Relaxed surfaces of BiAlO3 (I4/m)

Miller indices refer to the conventional cell with roughly a = 11.5 Å, c = 3.8 Å. A slab's termination, or an adsorbate's site, needn't be the most stable one. Unless it was free, the lattice is the bulk crystal's, which may come from another functional.

A (101) slab (12 Al, 12 Bi and 36 O atoms), relaxed in r2SCAN with the first 22 atoms held:
60
Lattice="8.5668 0 0 0.3827 8.5583 0 0 0 24.699" pbc="T T F"
O 5.172 3.197 10.543
O 3.778 5.362 10.693
Bi 8.338 2.599 11.117
Al 5.786 5.049 11.071
Bi 2.586 0.114 11.214
O 7.585 4.534 11.359
O 6.263 6.786 11.543
O 4.485 0.782 11.775
O 3.042 3.262 11.98
Al 4.92 2.564 12.247
O 1.508 5.819 12.181
O 6.676 2.007 12.518
Al 3.265 5.263 12.452
O 5.142 4.564 12.719
O 3.699 7.044 12.924
O 1.921 1.04 13.156
O 0.599 3.293 13.34
Bi 5.598 7.713 13.485
Al 2.398 2.778 13.628
Bi 8.413 5.228 13.582
O 4.406 2.465 14.006
O 3.012 4.63 14.156
O 7.842 5.106 7.157
O 5.024 6.697 7.405
Bi 0.376 3.494 7.716
Bi 3.605 0.268 7.885
Al 6.65 6.164 7.918
O 5.292 1.447 8.3
O 3.892 3.964 8.452
O 2.471 6.614 8.64
O 7.567 7.403 8.722
Al 5.554 3.198 8.823
Al 4.099 5.819 8.842
O 7.394 2.823 8.928
O 5.936 5.147 9.205
O 1.334 4.068 9.624
O 4.568 7.801 9.633
O 2.661 1.695 9.656
Bi 0.909 6.184 9.998
Al 3.168 3.451 10.094
Bi 6.127 0.014 10.155
Bi 2.057 7.812 14.544
Al 5.016 4.375 14.605
Bi 7.275 1.642 14.701
O 5.523 6.131 15.043
O 3.616 0.026 15.066
O 6.85 3.759 15.075
O 2.248 2.679 15.494
O 0.791 5.004 15.771
Al 4.085 2.008 15.857
Al 2.63 4.628 15.876
O 0.617 0.424 15.977
O 5.713 1.212 16.059
O 4.293 3.863 16.247
O 2.892 6.379 16.399
Al 1.535 1.663 16.781
Bi 4.579 7.558 16.814
Bi 7.808 4.333 16.983
O 3.16 1.13 17.294
O 0.342 2.721 17.542

A (211) slab (16 Al, 16 Bi and 48 O atoms), relaxed in r2SCAN with the first 34 atoms held:
80
Lattice="8.5668 0 0 -1.148 9.9145 0 0 0 26.4887" pbc="T T F"
O 3.778 3.889 11.047
Al 5.685 1.077 11.125
O 1.364 2.362 11.397
Bi 5.598 7.522 11.403
Al 5.786 3.929 11.536
O 3.699 6.652 11.468
O 7.442 0.868 11.707
O 1.508 5.256 11.793
Al 3.163 2.195 11.964
O 4.103 9.387 12.031
O 7.585 3.762 12.102
Bi 2.203 8.517 12.097
Al 3.265 5.047 12.375
O 5.172 2.235 12.453
O 2.686 0.622 12.839
O 5.142 4.734 13.054
Bi -0.154 5.811 13.208
Bi -0.229 2.208 13.28
O 3.042 3.286 13.434
O 5.498 7.397 13.65
O 3.012 5.784 14.036
Al 4.92 2.972 14.114
O 0.599 4.257 14.386
Bi 4.833 9.417 14.392
Al 5.021 5.824 14.525
O 2.933 8.547 14.458
O 6.676 2.764 14.696
O 0.743 7.151 14.782
O 4.485 1.368 15.02
Al 2.398 4.09 14.953
Bi 2.586 0.497 15.086
O 6.82 5.657 15.091
O 4.406 4.13 15.442
Al 2.499 6.942 15.364
Bi 1.323 2.224 7.388
O 6.992 3.578 7.642
O 3.563 8.966 7.681
O 4.587 1.985 8.063
O 6.945 9.005 8.214
O 2.141 0.564 8.306
Bi 6.337 5.432 8.395
Al 5.225 8.985 8.37
O 4.392 4.833 8.488
Al 6.395 2.179 8.558
Al 3.909 0.413 8.842
O 8.313 1.808 8.791
O 2.203 3.413 8.814
Bi 2.954 7.07 8.803
O 4.953 7.449 9.18
Al 3.996 3.243 9.329
O 6.074 0.451 9.401
Bi 0.472 0.101 9.845
O 2.239 8.754 9.884
O 5.941 2.879 10.101
O 3.848 1.38 10.433
Bi 0.562 3.956 10.365
O 6.346 5.48 10.621
O 1.838 2.539 15.867
Bi 7.622 4.063 16.123
O 4.336 6.639 16.056
O 2.244 5.14 16.387
Bi -0.855 7.918 16.644
O 4.797 9.18 16.605
O 2.11 7.568 17.088
Al 4.188 4.777 17.16
O 3.231 0.57 17.309
Al 4.275 7.607 17.646
Bi 5.231 0.95 17.686
O 5.981 4.606 17.675
O -0.129 6.211 17.698
Al 1.789 5.841 17.93
O 3.792 3.186 18.001
Bi 1.847 2.587 18.093
Al 1.811 8.949 18.119
O 6.043 7.456 18.183
O 0.091 8.929 18.275
O 3.597 6.034 18.426
O 1.193 4.442 18.847
O 3.474 8.968 18.808
Bi 6.861 5.795 19.101

A (321) slab (20 Al, 20 Bi and 60 O atoms), relaxed in r2SCAN with the first 40 atoms held:
100
Lattice="8.5668 0 0 -1.9133 12.1821 0 0 0 27.5778" pbc="T T F"
O 8.35 0.429 11.526
Al 4.03 1.742 11.475
Al 2.015 11.059 11.776
O 6.294 9.709 11.853
Bi 0.612 2.687 12.095
O 6.263 4.333 12.134
O 5.908 1.605 12.211
O 4.024 11.217 12.24
Bi 5.598 6.474 12.358
O 4.103 8.436 12.51
O 3.699 5.646 12.635
Bi 2.203 7.608 12.787
O 3.807 0.294 12.934
O 3.778 2.864 12.905
O 1.538 9.748 13.011
Bi -1.377 11.394 13.05
O 1.508 4.372 13.292
Al 5.786 3.023 13.369
O 1.364 1.47 13.619
Al 5.685 0.157 13.67
Al 3.265 4.313 13.908
O 7.585 3 13.959
Al 3.163 1.447 14.209
O 7.442 0.098 14.286
Bi -0.154 5.258 14.528
O 5.142 4.176 14.643
O 5.498 6.904 14.567
O 5.172 1.606 14.673
Bi 4.833 9.044 14.791
O 3.337 11.006 14.942
O 2.933 8.217 15.068
Bi 1.438 10.179 15.219
O 3.012 5.435 15.337
O 2.686 0.137 15.443
O 3.042 2.865 15.367
Bi -0.229 1.783 15.482
O 0.743 6.943 15.725
Al 5.021 5.594 15.802
Al 4.92 2.728 16.103
O 0.599 4.041 16.052
Bi 0.221 9.918 7.309
O 5.85 11.443 7.297
Bi 6.924 1.131 7.484
O 5.105 0.433 7.76
O 3.474 9.844 8.05
O 3.566 6.918 8.41
Al 5.258 10.216 8.477
O 1.036 11.366 8.481
O 1.006 8.523 8.613
O -1.435 9.819 8.689
O 6.95 7.046 8.951
Al 2.822 11.361 8.999
Al 5.227 7.118 9.069
Al 2.777 8.53 9.195
O 7.04 1.687 9.645
O 4.935 8.697 9.748
Bi 1.356 0.222 9.784
O 4.811 11.213 9.846
Bi 6.29 3.786 10.049
Bi 2.931 5.371 9.969
O 4.412 3.098 10.225
O 4.957 5.787 10.199
Bi -0.691 8.51 10.211
O 4.531 0.263 10.487
O 2.691 9.884 10.48
O 2.247 7.274 10.586
Al 6.526 0.43 10.947
O 2.254 1.807 10.901
Al 4.566 9.787 11.244
O 0.2 11.089 11.186
Al 2.47 6.865 16.334
O 6.836 5.563 16.391
Al 2.423 4.04 16.631
O 6.696 2.663 16.676
O 4.789 9.378 16.991
O 4.419 4.207 17.091
O 4.345 6.768 17.098
O 4.537 1.372 17.353
Bi -0.84 8.142 17.366
O 2.079 10.865 17.379
Bi 2.66 0.684 17.528
Bi 4.105 11.281 17.609
O 2.225 5.439 17.732
Bi 7.593 4.248 17.793
O 2.101 7.955 17.829
O 1.91 2.783 17.933
Al 4.259 8.122 18.382
Al 1.809 9.534 18.509
Al 4.214 5.291 18.579
O 0.086 9.606 18.627
O -0.096 6.833 18.888
O 6.03 8.13 18.965
O 6.001 5.286 19.097
Al 1.778 6.436 19.101
O 3.471 9.734 19.168
O 3.562 6.808 19.527
O 3.845 4.037 19.817
Bi 2.025 3.339 20.094
O 1.186 5.209 20.28
Bi 6.815 6.734 20.269
